Relaxed structures: Pnma PdSi(011) on Cmcm InVO4(011)

3 cells of PdSi(011) on 2 of InVO4(011), with [100] along [100]; the film is strained by +2.7% and +1.8% in the plane and −2.1% along its normal. The learned potential PET-MAD placed the film on the substrate, for up to three pairs of terminations. DFT then relaxed up to 6 Å on each side of the interface, with the rest of the substrate held and the rest of the film rigid, and the same atoms of each slab alone.

The interface (28 In, 112 O, 48 Pd, 48 Si and 28 V atoms), relaxed in r2SCAN+rVV10:
264
Lattice="5.7511 0 0 0 21.4642 0 0 0 43.2" pbc="T T F"
O 5.748 5.44 6.688
O 5.748 16.172 6.688
O 0.003 0.245 6.771
O 0.003 10.977 6.771
O 1.383 2.78 6.862
O 4.359 2.771 6.861
O 1.383 13.512 6.862
O 4.359 13.503 6.861
V 5.75 1.93 7.357
V 5.75 12.662 7.357
In 2.875 3.681 7.96
In 0.002 9.443 8.02
In 2.875 14.413 7.96
In 0.002 20.175 8.02
V 5.749 5.78 8.228
V 5.749 16.512 8.228
O 5.745 7.505 8.408
O 5.745 18.238 8.408
O 1.517 5.099 8.938
O 4.231 5.096 8.939
O 1.517 15.831 8.938
O 4.231 15.828 8.939
O 5.748 1.923 9.036
O 5.748 12.655 9.036
O 2.875 2.272 9.545
O 2.875 7.787 9.492
O 1.41 10.138 9.454
O 4.34 10.137 9.453
O 2.875 13.004 9.545
O 2.875 18.519 9.492
O 1.41 20.87 9.454
O 4.34 20.869 9.453
V 2.875 9.35 10.04
V 2.875 20.082 10.04
In 2.874 5.903 10.466
In 2.874 16.635 10.466
In 5.75 0.582 10.629
In 5.75 11.314 10.629
V 2.874 2.469 11.181
V 2.874 13.201 11.181
O 2.874 4.084 11.558
O 2.874 14.816 11.558
O 2.877 9.427 11.692
O 2.877 20.159 11.692
O 1.405 1.71 11.811
O 4.345 1.712 11.811
O 1.405 12.442 11.811
O 4.345 12.444 11.811
O 1.481 6.748 11.972
O 4.269 6.746 11.972
O 1.481 17.48 11.972
O 4.269 17.478 11.972
O 0.001 4.409 12.121
O 0.001 9.783 12.119
O 0.001 15.141 12.121
O 0.001 20.515 12.119
V 0 5.993 12.605
V 0 16.725 12.605
In 0 2.563 13.191
In 2.876 7.929 13.191
In 0 13.295 13.191
In 2.876 18.661 13.191
V 0 9.865 13.776
V 0 20.597 13.776
O 0 0.725 14.271
O 0 6.094 14.269
O 0 11.457 14.271
O 0 16.826 14.269
O 1.476 9.095 14.38
O 4.275 9.095 14.38
O 1.476 19.827 14.38
O 4.275 19.827 14.38
O 1.4 3.44 14.607
O 4.351 3.44 14.607
O 1.4 14.172 14.607
O 4.351 14.172 14.607
O 2.876 1.078 14.716
O 2.876 6.441 14.718
O 2.876 11.81 14.716
O 2.876 17.173 14.718
V 2.876 2.669 15.211
V 2.876 13.401 15.211
In 0 4.605 15.796
In 2.876 9.971 15.796
In 0 15.337 15.796
In 2.876 20.703 15.796
V 2.876 6.541 16.382
V 2.876 17.273 16.382
O 2.876 2.77 16.874
O 2.876 8.133 16.877
O 2.876 13.502 16.874
O 2.876 18.865 16.877
O 1.4 5.771 16.986
O 4.351 5.771 16.986
O 1.4 16.503 16.986
O 4.351 16.503 16.986
O 1.476 0.116 17.212
O 4.275 0.116 17.212
O 1.476 10.848 17.212
O 4.275 10.848 17.212
O 0 3.117 17.323
O 0 8.486 17.321
O 0 13.849 17.323
O 0 19.218 17.321
V 0 10.078 17.816
V 0 20.81 17.816
In 2.876 1.282 18.401
In 0 6.648 18.401
In 2.876 12.014 18.401
In 0 17.38 18.401
V 0 3.218 18.987
V 0 13.95 18.987
O 5.731 4.795 19.479
O 5.724 10.21 19.471
O 0.02 15.527 19.479
O 0.028 20.943 19.471
O 1.482 2.448 19.603
O 4.3 2.4 19.602
O 1.452 13.133 19.602
O 4.269 13.181 19.603
O 4.321 7.477 19.818
O 1.433 18.208 19.819
O 2.902 5.075 19.941
O 1.392 7.431 19.878
O 2.846 10.485 19.87
O 2.852 15.808 19.944
O 4.361 18.163 19.879
O 2.907 21.214 19.867
V 2.88 6.648 20.477
V 2.874 17.38 20.48
In 5.659 8.717 20.944
In 0.097 19.45 20.943
In 2.948 3.235 21.041
In 2.805 13.968 21.043
V 2.756 10.503 21.53
V 2.999 21.233 21.526
O 3.037 6.63 22.128
O 1.413 9.635 22.101
O 2.721 17.363 22.132
O 4.342 20.365 22.099
O 2.979 1.361 22.169
O 4.2 9.755 22.244
O 2.775 12.095 22.17
O 1.557 20.484 22.242
O 1.568 4.097 22.408
O 4.185 14.833 22.411
O 4.422 4.003 22.459
O 0.207 7.255 22.465
O 1.334 14.74 22.46
O 5.552 17.987 22.463
O 0.214 1.662 22.637
O 5.543 12.398 22.631
V 0.16 3.284 22.954
V 5.596 14.019 22.953
In 3.143 5.317 23.924
In 2.619 16.046 23.924
In 1.415 0.414 23.963
V 0.554 7.797 23.976
In 4.358 11.141 23.966
V 5.214 18.526 23.977
O 1.966 7.186 24.582
O 0.374 9.524 24.648
O 3.807 17.907 24.587
O 5.396 20.254 24.647
O 0.336 3.388 24.696
O 5.424 14.118 24.695
O 5.037 6.798 24.828
O 0.741 17.535 24.823
Si 0.348 2.936 26.265
Si 0.391 9.919 26.265
Si 5.438 13.67 26.264
Si 5.393 20.65 26.264
Si 5.258 6.485 26.436
Si 0.529 17.218 26.432
Pd 1.415 0.753 26.718
Pd 4.37 11.486 26.722
Pd 4.232 4.323 26.981
Pd 1.558 15.058 26.968
Pd 1.436 7.842 27.133
Pd 4.352 18.574 27.135
Pd 4.402 1.398 27.206
Pd 1.385 12.132 27.203
Pd 1.299 4.977 27.281
Pd 4.492 15.71 27.283
Pd 4.389 8.586 27.416
Pd 1.398 19.318 27.413
Si 2.507 10.043 27.727
Si 3.279 20.774 27.729
Si 2.456 2.816 27.76
Si 3.33 13.551 27.76
Si 3.248 6.413 27.904
Si 2.54 17.144 27.903
Si 0.434 1.29 28.97
Si 5.357 12.023 28.971
Si 5.352 4.873 29.091
Si 0.441 15.605 29.087
Si 0.407 8.487 29.162
Si 5.384 19.219 29.162
Pd 4.318 2.77 29.793
Pd 1.473 6.349 29.825
Pd 1.474 13.502 29.792
Pd 4.319 17.081 29.826
Pd 4.302 9.959 29.856
Pd 1.49 20.69 29.855
Pd 1.438 3.362 30.016
Pd 1.444 10.582 29.968
Pd 4.354 14.096 30.015
Pd 4.347 21.314 29.968
Pd 4.342 6.966 30.085
Pd 1.45 17.697 30.085
Si 2.522 1.294 30.816
Si 3.266 4.842 30.826
Si 2.5 8.471 30.823
Si 3.269 12.027 30.814
Si 2.525 15.574 30.828
Si 3.292 19.202 30.821
Si 5.338 3.302 31.944
Si 0.453 6.882 31.942
Si 5.338 10.457 31.944
Si 0.453 14.036 31.942
Si 5.338 17.611 31.944
Si 0.453 21.191 31.942
Pd 4.339 1.169 32.696
Pd 1.452 4.745 32.696
Pd 4.339 8.324 32.696
Pd 1.452 11.9 32.696
Pd 4.339 15.479 32.696
Pd 1.452 19.055 32.696
Pd 4.362 5.41 32.95
Pd 4.362 12.564 32.95
Pd 4.362 19.719 32.95
Pd 1.433 1.831 32.954
Pd 1.433 8.986 32.954
Pd 1.433 16.141 32.954
Si 3.312 3.262 33.673
Si 2.479 6.837 33.676
Si 3.312 10.416 33.673
Si 2.479 13.991 33.676
Si 3.312 17.571 33.673
Si 2.479 21.146 33.676
Si 5.385 1.809 34.921
Si 0.412 5.391 34.919
Si 5.385 8.963 34.921
Si 0.412 12.546 34.919
Si 5.385 16.118 34.921
Si 0.412 19.701 34.919
Pd 1.539 3.264 35.439
Pd 4.255 6.842 35.435
Pd 1.539 10.419 35.439
Pd 4.255 13.997 35.435
Pd 1.539 17.573 35.439
Pd 4.255 21.152 35.435
Pd 1.48 0.401 35.723
Pd 4.319 3.976 35.716
Pd 1.48 7.555 35.723
Pd 4.319 11.131 35.716
Pd 1.48 14.71 35.723
Pd 4.319 18.286 35.716
Si 3.346 1.818 36.404
Si 2.453 5.393 36.398
Si 3.346 8.973 36.404
Si 2.453 12.547 36.398
Si 3.346 16.127 36.404
Si 2.453 19.702 36.398

The strained slab of Pnma PdSi(011) alone (48 Pd and 48 Si atoms), relaxed in r2SCAN+rVV10:
96
Lattice="5.7511 0 0 0 21.4642 0 0 0 23.04" pbc="T T F"
Si 0.409 2.324 6.437
Si 5.315 5.901 6.437
Si 0.409 9.478 6.437
Si 5.315 13.056 6.437
Si 0.409 16.633 6.437
Si 5.315 20.21 6.437
Pd 1.403 0.168 7.212
Pd 4.32 3.746 7.212
Pd 1.403 7.323 7.212
Pd 4.32 10.9 7.212
Pd 1.403 14.478 7.212
Pd 4.32 18.055 7.212
Pd 4.365 0.899 7.439
Pd 1.359 4.477 7.439
Pd 4.365 8.054 7.439
Pd 1.359 11.632 7.439
Pd 4.365 15.209 7.439
Pd 1.359 18.786 7.439
Si 2.45 2.337 7.929
Si 3.273 5.915 7.929
Si 2.45 9.492 7.929
Si 3.273 13.069 7.929
Si 2.45 16.646 7.929
Si 3.273 20.224 7.929
Si 0.373 0.927 9.226
Si 5.35 4.504 9.226
Si 0.373 8.082 9.226
Si 5.35 11.659 9.226
Si 0.373 15.237 9.226
Si 5.35 18.814 9.226
Pd 4.276 2.38 9.925
Pd 1.447 5.957 9.925
Pd 4.276 9.535 9.925
Pd 1.447 13.112 9.925
Pd 4.276 16.689 9.925
Pd 1.447 20.267 9.925
Pd 1.415 2.994 10.185
Pd 4.308 6.572 10.185
Pd 1.415 10.149 10.185
Pd 4.308 13.726 10.185
Pd 1.415 17.303 10.185
Pd 4.308 20.881 10.185
Si 2.474 0.886 10.949
Si 3.249 4.464 10.947
Si 2.474 8.041 10.949
Si 3.249 11.618 10.947
Si 2.474 15.196 10.949
Si 3.249 18.773 10.947
Si 5.303 2.882 12.075
Si 0.418 6.462 12.073
Si 5.303 10.037 12.075
Si 0.418 13.617 12.073
Si 5.303 17.192 12.075
Si 0.418 20.771 12.073
Pd 4.304 0.75 12.826
Pd 1.418 4.325 12.826
Pd 4.304 7.905 12.826
Pd 1.418 11.48 12.826
Pd 4.304 15.059 12.826
Pd 1.418 18.635 12.826
Pd 1.398 1.412 13.085
Pd 4.327 4.99 13.08
Pd 1.398 8.566 13.085
Pd 4.327 12.145 13.08
Pd 1.398 15.721 13.085
Pd 4.327 19.299 13.08
Si 3.277 2.842 13.804
Si 2.444 6.417 13.807
Si 3.277 9.997 13.804
Si 2.444 13.572 13.807
Si 3.277 17.152 13.804
Si 2.444 20.727 13.807
Si 0.377 4.971 15.05
Si 0.377 12.126 15.05
Si 0.377 19.281 15.05
Si 5.35 1.389 15.052
Si 5.35 8.544 15.052
Si 5.35 15.698 15.052
Pd 1.504 2.844 15.569
Pd 4.22 6.423 15.566
Pd 1.504 9.999 15.569
Pd 4.22 13.577 15.566
Pd 1.504 17.154 15.569
Pd 4.22 20.732 15.566
Pd 4.284 3.557 15.846
Pd 4.284 10.711 15.846
Pd 4.284 17.866 15.846
Pd 1.445 7.136 15.854
Pd 1.445 14.29 15.854
Pd 1.445 21.445 15.854
Si 3.311 1.398 16.535
Si 2.418 4.973 16.529
Si 3.311 8.553 16.535
Si 2.418 12.128 16.529
Si 3.311 15.708 16.535
Si 2.418 19.282 16.529
